Relaxed structures from a DFT study of As on Si's site at the Lomer edge dislocation in Si (Fd-3m)

They can include metastable forms and reference structures, such as a clean host or a free molecule. Learned potentials proposed many of the starting structures, and made any amorphous part.

The defect in the dipole's cell (AsSi559, charge +1), relaxed in r2SCAN:
560
Lattice="19.118 -19.3038 -1.9265 19.1181 19.3038 1.9234 0 0 15.3992" pbc="T T T"
Si 19.203 -17.251 -0.001
Si 21.218 -15.866 -0.002
Si 17.395 -15.842 -0.001
Si 15.895 -11.679 0
Si 19.629 -11.74 -0.002
Si 23.47 -11.733 -0.003
Si 12.123 -11.554 0.003
Si 25.449 -10.368 -0.003
Si 10.194 -10.287 -0.001
Si 14.051 -10.293 -0.004
Si 17.785 -10.318 -0.002
Si 21.552 -10.345 -0.003
Si 8.273 -6.469 0
Si 12.114 -6.469 -0.001
Si 15.825 -6.309 -0.001
Si 19.529 -6.194 -0.002
Si 23.395 -6.166 -0.003
Si 27.349 -6.035 -0.003
Si 31.275 -6.035 -0.002
Si 10.193 -5.236 -0.001
Si 6.489 -5.021 -0.001
Si 13.898 -5.021 -0.001
Si 17.577 -4.815 -0.002
Si 21.393 -4.807 -0.002
Si 25.288 -4.74 -0.002
Si 33.337 -4.741 -0.002
Si 29.312 -4.573 -0.002
Si 9.002 -1.243 -0.001
Si 11.384 -1.244 -0.001
Si 5.411 -0.765 0
Si 14.975 -0.765 -0.002
Si 1.542 -0.711 0
Si 18.846 -0.711 -0.002
Si 22.717 -0.67 -0.002
Si 35.908 -0.67 -0.003
Si 26.657 -0.547 -0.006
Si 31.969 -0.547 -0.007
Si 18.852 -18.594 1.924
Si 17.583 -14.486 1.924
Si 21.397 -14.496 1.923
Si 19.535 -13.106 1.923
Si 23.397 -13.135 1.922
Si 15.831 -12.992 1.924
Si 10.194 -9.008 1.925
Si 14.048 -9.01 1.923
Si 17.783 -8.983 1.923
Si 21.551 -8.954 1.922
Si 25.449 -8.933 1.922
Si 29.312 -8.926 1.922
Si 8.261 -7.745 1.924
Si 12.126 -7.745 1.923
Si 15.893 -7.623 1.922
Si 19.627 -7.561 1.923
Si 23.47 -7.568 1.922
Si 27.376 -7.482 1.923
Si 10.193 -3.991 1.924
Si 6.583 -3.721 1.924
Si 13.804 -3.721 1.924
Si 17.386 -3.46 1.923
Si 21.212 -3.437 1.922
Si 25.161 -3.34 1.92
Si 33.464 -3.34 1.921
Si 29.313 -3.109 1.922
Si 8.504 -2.476 1.924
Si 11.882 -2.477 1.924
Si 4.986 -2.098 1.925
Si 15.4 -2.097 1.923
Si 19.196 -2.053 1.923
Si 23.053 -2.021 1.923
Si 35.57 -2.021 1.923
Si 27.059 -1.892 1.923
Si 31.566 -1.892 1.923
Si 7.939 1.896 1.924
Si 12.447 1.895 1.924
Si 3.94 2.021 1.925
Si 16.447 2.021 1.923
Si 20.303 2.053 1.924
Si 24.097 2.097 1.925
Si 34.529 2.098 1.924
Si 27.613 2.478 1.927
Si 31.011 2.477 1.929
Si 10.193 3.111 1.924
Si 6.045 3.344 1.924
Si 14.341 3.343 1.924
Si 18.287 3.437 1.924
Si 22.111 3.461 1.925
Si 25.692 3.721 1.928
Si 32.932 3.721 1.927
Si 29.313 3.978 1.934
Si 8.257 7.484 1.924
Si 12.13 7.483 1.924
Si 16.035 7.57 1.924
Si 19.877 7.563 1.924
Si 23.61 7.625 1.924
Si 27.383 7.75 1.927
Si 10.194 8.927 1.924
Si 14.056 8.935 1.924
Si 17.953 8.957 1.924
Si 21.72 8.986 1.923
Si 25.455 9.009 1.921
Si 23.68 12.995 1.923
Si 16.111 13.137 1.924
Si 19.976 13.109 1.924
Si 18.112 14.497 1.924
Si 21.927 14.487 1.923
Si 19.203 -17.25 3.848
Si 21.219 -15.866 3.848
Si 17.395 -15.842 3.848
Si 15.896 -11.679 3.848
Si 19.63 -11.739 3.848
Si 23.47 -11.732 3.847
Si 12.127 -11.554 3.848
Si 25.45 -10.368 3.847
Si 10.194 -10.291 3.849
Si 14.052 -10.293 3.848
Si 17.786 -10.318 3.848
Si 21.553 -10.344 3.847
Si 8.273 -6.471 3.849
Si 12.114 -6.471 3.849
Si 15.824 -6.311 3.848
Si 19.529 -6.194 3.847
Si 23.396 -6.165 3.846
Si 27.35 -6.034 3.847
Si 31.274 -6.034 3.847
Si 10.193 -5.237 3.849
Si 6.489 -5.022 3.849
Si 13.897 -5.022 3.848
Si 17.576 -4.817 3.848
Si 21.393 -4.806 3.847
Si 25.289 -4.738 3.846
Si 33.335 -4.738 3.847
Si 29.312 -4.571 3.847
Si 9.002 -1.244 3.848
Si 11.384 -1.244 3.849
Si 5.412 -0.765 3.849
Si 14.974 -0.765 3.848
Si 1.543 -0.711 3.85
Si 18.845 -0.711 3.848
Si 22.717 -0.668 3.848
Si 35.907 -0.668 3.847
Si 26.66 -0.545 3.848
Si 31.965 -0.545 3.848
Si 7.546 0.546 3.849
Si 12.84 0.546 3.849
Si 3.605 0.668 3.85
Si 16.781 0.668 3.848
Si 20.653 0.71 3.848
Si 24.525 0.764 3.849
Si 34.1 0.765 3.848
Si 28.121 1.241 3.849
Si 10.193 4.573 3.849
Si 6.17 4.741 3.849
Si 14.216 4.74 3.849
Si 18.108 4.808 3.849
Si 21.923 4.817 3.849
Si 33.021 5.025 3.85
Si 29.313 5.246 3.85
Si 8.232 6.036 3.849
Si 12.155 6.036 3.849
Si 16.107 6.168 3.849
Si 19.971 6.197 3.849
Si 23.675 6.311 3.848
Si 27.387 6.471 3.849
Si 31.237 6.472 3.848
Si 17.954 10.348 3.849
Si 21.722 10.321 3.848
Si 25.458 10.293 3.847
Si 14.057 10.37 3.849
Si 16.036 11.735 3.849
Si 19.877 11.742 3.848
Si 23.613 11.68 3.847
Si 12.13 11.821 3.849
Si 22.118 15.843 3.849
Si 18.293 15.867 3.849
Si 20.309 17.25 3.848
Si 30.503 1.241 3.851
Si 25.603 5.025 3.851
Si 18.852 -18.594 5.773
Si 17.583 -14.486 5.772
Si 21.397 -14.496 5.772
Si 19.535 -13.106 5.772
Si 23.398 -13.135 5.772
Si 15.831 -12.992 5.773
Si 10.194 -9.009 5.773
Si 14.048 -9.009 5.773
Si 17.783 -8.983 5.773
Si 21.552 -8.953 5.772
Si 25.449 -8.932 5.772
Si 29.312 -8.925 5.772
Si 8.261 -7.746 5.774
Si 12.126 -7.745 5.774
Si 15.893 -7.623 5.774
Si 19.628 -7.561 5.773
Si 23.471 -7.566 5.772
Si 27.376 -7.481 5.772
Si 10.193 -3.991 5.773
Si 6.583 -3.721 5.774
Si 13.804 -3.721 5.773
Si 17.386 -3.46 5.772
Si 21.212 -3.436 5.772
Si 25.161 -3.341 5.772
Si 33.464 -3.341 5.772
Si 29.312 -3.11 5.772
Si 8.504 -2.476 5.773
Si 11.882 -2.477 5.774
Si 4.986 -2.098 5.774
Si 15.4 -2.097 5.773
Si 19.195 -2.054 5.773
Si 23.053 -2.021 5.772
Si 35.57 -2.021 5.772
Si 27.057 -1.895 5.772
Si 31.567 -1.896 5.772
Si 7.939 1.896 5.774
Si 12.447 1.895 5.774
Si 3.94 2.021 5.774
Si 16.447 2.021 5.773
Si 20.303 2.054 5.773
Si 24.098 2.098 5.773
Si 34.527 2.099 5.771
Si 27.621 2.481 5.77
Si 31.004 2.48 5.772
Si 10.193 3.111 5.774
Si 6.045 3.344 5.774
Si 14.341 3.343 5.774
Si 18.287 3.437 5.773
Si 22.112 3.46 5.773
Si 25.696 3.72 5.772
Si 32.928 3.72 5.772
Si 29.313 3.99 5.772
Si 8.257 7.484 5.774
Si 12.13 7.484 5.774
Si 16.035 7.571 5.774
Si 19.876 7.564 5.773
Si 23.609 7.625 5.772
Si 27.38 7.75 5.773
Si 10.193 8.928 5.774
Si 14.055 8.936 5.774
Si 17.952 8.958 5.774
Si 21.72 8.986 5.773
Si 25.454 9.01 5.773
Si 23.682 12.992 5.772
Si 16.11 13.138 5.773
Si 19.976 13.109 5.773
Si 18.112 14.497 5.773
Si 21.928 14.486 5.773
Si 19.203 -17.251 7.697
Si 21.218 -15.866 7.697
Si 17.395 -15.842 7.696
Si 15.896 -11.679 7.697
Si 19.63 -11.739 7.697
Si 23.47 -11.732 7.697
Si 12.124 -11.554 7.694
Si 25.449 -10.368 7.697
Si 10.194 -10.287 7.699
Si 14.051 -10.293 7.7
Si 17.785 -10.318 7.698
Si 21.553 -10.344 7.697
Si 8.273 -6.469 7.698
Si 12.114 -6.469 7.697
Si 15.825 -6.309 7.698
Si 19.529 -6.194 7.697
Si 23.396 -6.164 7.698
Si 27.35 -6.033 7.698
Si 31.274 -6.034 7.698
Si 10.193 -5.236 7.699
Si 6.489 -5.021 7.699
Si 13.898 -5.021 7.698
Si 17.577 -4.815 7.697
Si 21.394 -4.806 7.697
Si 25.289 -4.737 7.698
Si 33.335 -4.738 7.698
Si 29.312 -4.57 7.697
Si 9.002 -1.244 7.698
Si 11.384 -1.244 7.698
Si 5.412 -0.765 7.699
Si 14.974 -0.765 7.698
Si 1.543 -0.711 7.699
Si 18.845 -0.711 7.698
Si 22.717 -0.668 7.697
Si 35.907 -0.668 7.696
Si 26.66 -0.545 7.696
Si 31.965 -0.544 7.696
Si 7.546 0.546 7.699
Si 12.84 0.546 7.698
Si 3.605 0.668 7.699
Si 16.781 0.668 7.698
Si 20.653 0.71 7.697
Si 24.525 0.764 7.696
Si 34.1 0.765 7.695
Si 28.121 1.241 7.692
Si 30.503 1.241 7.694
Si 10.193 4.573 7.699
Si 6.17 4.741 7.699
Si 14.216 4.74 7.699
Si 18.108 4.808 7.698
Si 21.923 4.817 7.697
Si 25.603 5.025 7.694
Si 33.021 5.025 7.694
Si 29.313 5.246 7.694
Si 8.232 6.036 7.699
Si 12.154 6.036 7.699
Si 16.107 6.168 7.699
Si 19.971 6.197 7.698
Si 23.675 6.311 7.696
Si 27.388 6.471 7.696
Si 31.237 6.472 7.695
Si 17.953 10.349 7.699
Si 21.722 10.321 7.697
Si 25.457 10.293 7.698
Si 14.056 10.371 7.699
Si 16.035 11.736 7.699
Si 19.877 11.742 7.698
Si 23.612 11.68 7.698
Si 12.13 11.822 7.699
Si 22.119 15.843 7.698
Si 18.293 15.867 7.698
Si 20.31 17.25 7.698
Si 18.851 -18.594 9.622
Si 17.582 -14.486 9.621
Si 21.396 -14.496 9.622
Si 19.534 -13.106 9.622
Si 23.397 -13.135 9.622
Si 15.833 -12.989 9.623
Si 10.194 -9.004 9.621
Si 14.05 -9.005 9.622
Si 17.784 -8.982 9.622
Si 21.552 -8.954 9.622
Si 25.449 -8.933 9.622
Si 29.312 -8.926 9.622
Si 8.26 -7.742 9.623
Si 12.127 -7.742 9.623
Si 15.895 -7.62 9.623
Si 19.628 -7.561 9.622
Si 23.47 -7.568 9.622
Si 27.376 -7.482 9.622
Si 10.193 -3.99 9.623
Si 6.583 -3.72 9.623
Si 13.804 -3.72 9.623
Si 17.387 -3.459 9.622
Si 21.213 -3.436 9.622
Si 25.161 -3.339 9.624
Si 33.463 -3.34 9.624
Si 29.313 -3.109 9.623
Si 8.504 -2.476 9.623
Si 11.882 -2.476 9.623
Si 4.986 -2.098 9.624
Si 15.4 -2.097 9.623
Si 19.196 -2.053 9.623
Si 23.054 -2.021 9.622
Si 35.57 -2.021 9.621
Si 27.059 -1.892 9.622
Si 31.566 -1.892 9.622
Si 7.939 1.896 9.623
Si 12.447 1.895 9.623
Si 3.94 2.021 9.624
Si 16.447 2.021 9.623
Si 20.303 2.053 9.622
Si 24.097 2.097 9.62
Si 34.528 2.098 9.619
Si 27.613 2.478 9.614
Si 31.011 2.477 9.616
Si 10.193 3.111 9.623
Si 6.045 3.344 9.623
Si 14.341 3.343 9.623
Si 18.287 3.437 9.623
Si 22.111 3.461 9.622
Si 25.692 3.721 9.616
Si 32.932 3.721 9.616
Si 29.313 3.978 9.611
Si 8.257 7.484 9.623
Si 12.13 7.484 9.624
Si 16.035 7.57 9.624
Si 19.876 7.564 9.623
Si 23.61 7.625 9.62
Si 27.383 7.749 9.618
Si 10.193 8.928 9.623
Si 14.055 8.936 9.623
Si 17.952 8.958 9.623
Si 21.72 8.986 9.622
Si 25.454 9.01 9.625
Si 23.68 12.995 9.622
Si 16.11 13.138 9.624
Si 19.975 13.109 9.623
Si 18.111 14.498 9.623
Si 21.927 14.488 9.623
Si 19.196 -17.251 11.548
Si 21.214 -15.866 11.547
Si 17.387 -15.84 11.547
Si 15.897 -11.678 11.548
Si 19.63 -11.739 11.547
Si 23.47 -11.733 11.547
Si 12.127 -11.541 11.548
Si 25.449 -10.368 11.547
Si 10.194 -10.28 11.548
Si 14.057 -10.286 11.548
Si 17.786 -10.317 11.548
Si 21.553 -10.345 11.547
Si 8.273 -6.468 11.549
Si 12.114 -6.468 11.548
Si 15.825 -6.308 11.548
Si 19.529 -6.194 11.547
Si 23.395 -6.166 11.547
Si 27.35 -6.035 11.547
Si 31.275 -6.035 11.547
Si 10.193 -5.235 11.548
Si 6.489 -5.021 11.549
Si 13.898 -5.02 11.548
Si 17.578 -4.815 11.547
Si 21.394 -4.807 11.547
Si 25.288 -4.739 11.546
Si 33.336 -4.74 11.547
Si 29.312 -4.573 11.546
Si 9.002 -1.243 11.548
Si 11.384 -1.244 11.549
Si 5.411 -0.765 11.549
Si 14.975 -0.764 11.548
Si 1.542 -0.711 11.549
Si 18.846 -0.711 11.548
Si 22.717 -0.67 11.548
Si 35.908 -0.67 11.547
Si 7.545 0.546 11.549
Si 12.841 0.546 11.548
Si 3.604 0.668 11.549
Si 16.782 0.669 11.547
Si 20.655 0.71 11.547
Si 24.524 0.764 11.545
Si 34.102 0.765 11.543
Si 28.122 1.242 11.534
Si 30.503 1.241 11.537
Si 10.193 4.573 11.548
Si 6.17 4.741 11.548
Si 14.217 4.74 11.548
Si 18.109 4.807 11.548
Si 21.924 4.816 11.547
Si 25.597 5.023 11.54
Si 33.026 5.022 11.54
Si 29.311 5.286 11.497
Si 8.232 6.036 11.548
Si 12.155 6.036 11.548
Si 16.107 6.168 11.548
Si 19.972 6.197 11.548
Si 23.671 6.315 11.547
Si 17.954 10.348 11.548
Si 21.722 10.322 11.547
Si 25.455 10.298 11.546
Si 14.057 10.37 11.549
Si 16.036 11.735 11.548
Si 19.876 11.742 11.548
Si 23.61 11.683 11.547
Si 12.13 11.821 11.548
Si 22.118 15.843 11.548
Si 18.293 15.867 11.548
Si 20.309 17.251 11.547
Si 26.657 -0.547 11.552
Si 31.969 -0.547 11.552
Si 27.369 6.482 11.554
Si 31.254 6.482 11.553
Si 18.851 -18.594 13.474
Si 17.582 -14.487 13.473
Si 21.396 -14.497 13.472
Si 19.534 -13.106 13.472
Si 23.397 -13.135 13.472
Si 15.833 -12.989 13.473
Si 10.194 -9.004 13.475
Si 14.05 -9.005 13.474
Si 17.783 -8.982 13.473
Si 21.551 -8.954 13.472
Si 25.449 -8.934 13.472
Si 29.312 -8.926 13.472
Si 8.26 -7.742 13.474
Si 12.127 -7.742 13.473
Si 15.895 -7.62 13.473
Si 19.628 -7.561 13.472
Si 23.47 -7.568 13.472
Si 27.376 -7.483 13.472
Si 10.193 -3.99 13.474
Si 6.583 -3.72 13.474
Si 13.804 -3.72 13.473
Si 17.386 -3.46 13.472
Si 21.212 -3.437 13.472
Si 25.159 -3.343 13.472
Si 33.466 -3.344 13.472
Si 29.313 -3.113 13.472
Si 8.504 -2.476 13.473
Si 11.882 -2.476 13.473
Si 4.986 -2.098 13.474
Si 15.4 -2.097 13.473
Si 19.196 -2.053 13.472
Si 23.053 -2.022 13.472
Si 35.571 -2.022 13.472
Si 27.058 -1.899 13.472
Si 31.568 -1.9 13.472
Si 7.938 1.896 13.473
Si 12.448 1.895 13.473
Si 3.936 2.021 13.474
Si 16.451 2.021 13.473
Si 20.311 2.053 13.472
Si 24.107 2.093 13.473
Si 34.519 2.094 13.471
Si 27.594 2.454 13.471
Si 31.031 2.453 13.472
Si 10.193 3.112 13.473
Si 6.043 3.344 13.473
Si 14.343 3.343 13.473
Si 18.292 3.438 13.473
Si 22.119 3.463 13.473
Si 25.692 3.736 13.472
Si 32.933 3.734 13.472
As 29.313 4.011 13.471
Si 8.257 7.484 13.473
Si 12.13 7.484 13.473
Si 16.035 7.57 13.473
Si 19.876 7.564 13.473
Si 23.608 7.626 13.472
Si 27.379 7.764 13.473
Si 10.193 8.927 13.473
Si 14.055 8.935 13.473
Si 17.952 8.957 13.473
Si 21.719 8.987 13.472
Si 25.448 9.017 13.472
Si 23.68 12.995 13.472
Si 16.111 13.137 13.474
Si 19.976 13.109 13.473
Si 18.112 14.497 13.473
Si 21.927 14.488 13.473
Si 7.545 0.546 15.398
Si 12.841 0.546 15.398
Si 3.604 0.668 15.399
Si 16.782 0.668 15.398
Si 20.654 0.71 15.398
Si 24.524 0.764 15.4
Si 34.102 0.765 15.399
Si 28.122 1.242 15.406
Si 30.502 1.241 15.408
Si 10.193 4.573 15.398
Si 6.17 4.741 15.398
Si 14.217 4.74 15.398
Si 18.109 4.807 15.398
Si 21.924 4.816 15.399
Si 25.598 5.023 15.405
Si 33.026 5.023 15.404
Si 29.312 5.285 15.446
Si 8.232 6.036 15.398
Si 12.155 6.036 15.398
Si 16.108 6.168 15.398
Si 19.972 6.197 15.398
Si 23.672 6.314 15.397
Si 27.37 6.482 15.391
Si 31.254 6.482 15.39
Si 17.954 10.348 15.398
Si 21.722 10.322 15.398
Si 25.455 10.298 15.398
Si 14.057 10.37 15.398
Si 16.036 11.735 15.398
Si 19.876 11.742 15.398
Si 23.61 11.683 15.397
Si 12.13 11.821 15.398
Si 22.118 15.843 15.398
Si 18.294 15.866 15.398
Si 20.309 17.25 15.398
